Relaxed crystal structures

TiFe5Si4 (I4/mmm), relaxed in r2SCAN:
{"group": "I4/mmm", "cell": {"a": 3.909, "c": 27.668}, "sites": [["Fe", "8g", 0, 0.5, 0.0484], ["Fe", "8g", 0, 0.5, 0.153], ["Fe", "4d", 0, 0.5, 0.25], ["Ti", "4e", 0, 0, 0.3994], ["Si", "2a", 0, 0, 0], ["Si", "2b", 0, 0, 0.5], ["Si", "4e", 0, 0, 0.1005], ["Si", "4e", 0, 0, 0.2012], ["Si", "4e", 0, 0, 0.299]]}

Ti3Fe10Si7 (I4/mmm), relaxed in r2SCAN:
{"group": "I4/mmm", "cell": {"a": 3.936, "c": 27.871}, "sites": [["Fe", "8g", 0, 0.5, 0.0512], ["Fe", "8g", 0, 0.5, 0.1541], ["Fe", "4d", 0, 0.5, 0.25], ["Ti", "4e", 0, 0, 0.3977], ["Ti", "2a", 0, 0, 0], ["Si", "2b", 0, 0, 0.5], ["Si", "4e", 0, 0, 0.1017], ["Si", "4e", 0, 0, 0.2017], ["Si", "4e", 0, 0, 0.2985]]}

Fe7Be5Si7 (I4mm), relaxed in r2SCAN:
{"group": "I4mm", "cell": {"a": 2.779, "c": 47.459}, "sites": [["Fe", "2a", 0, 0, 0], ["Si", "2a", 0, 0, 0.5267], ["Be", "2a", 0, 0, 0.0539], ["Fe", "2a", 0, 0, 0.5775], ["Si", "2a", 0, 0, 0.104], ["Be", "2a", 0, 0, 0.631], ["Fe", "2a", 0, 0, 0.1549], ["Si", "2a", 0, 0, 0.6813], ["Be", "2a", 0, 0, 0.2083], ["Fe", "2a", 0, 0, 0.7323], ["Si", "2a", 0, 0, 0.2587], ["Be", "2a", 0, 0, 0.7857], ["Fe", "2a", 0, 0, 0.3096], ["Si", "2a", 0, 0, 0.836], ["Be", "2a", 0, 0, 0.3631], ["Fe", "2a", 0, 0, 0.8863], ["Si", "2a", 0, 0, 0.4131], ["Fe", "2a", 0, 0, 0.943], ["Si", "2a", 0, 0, 0.4701]]}
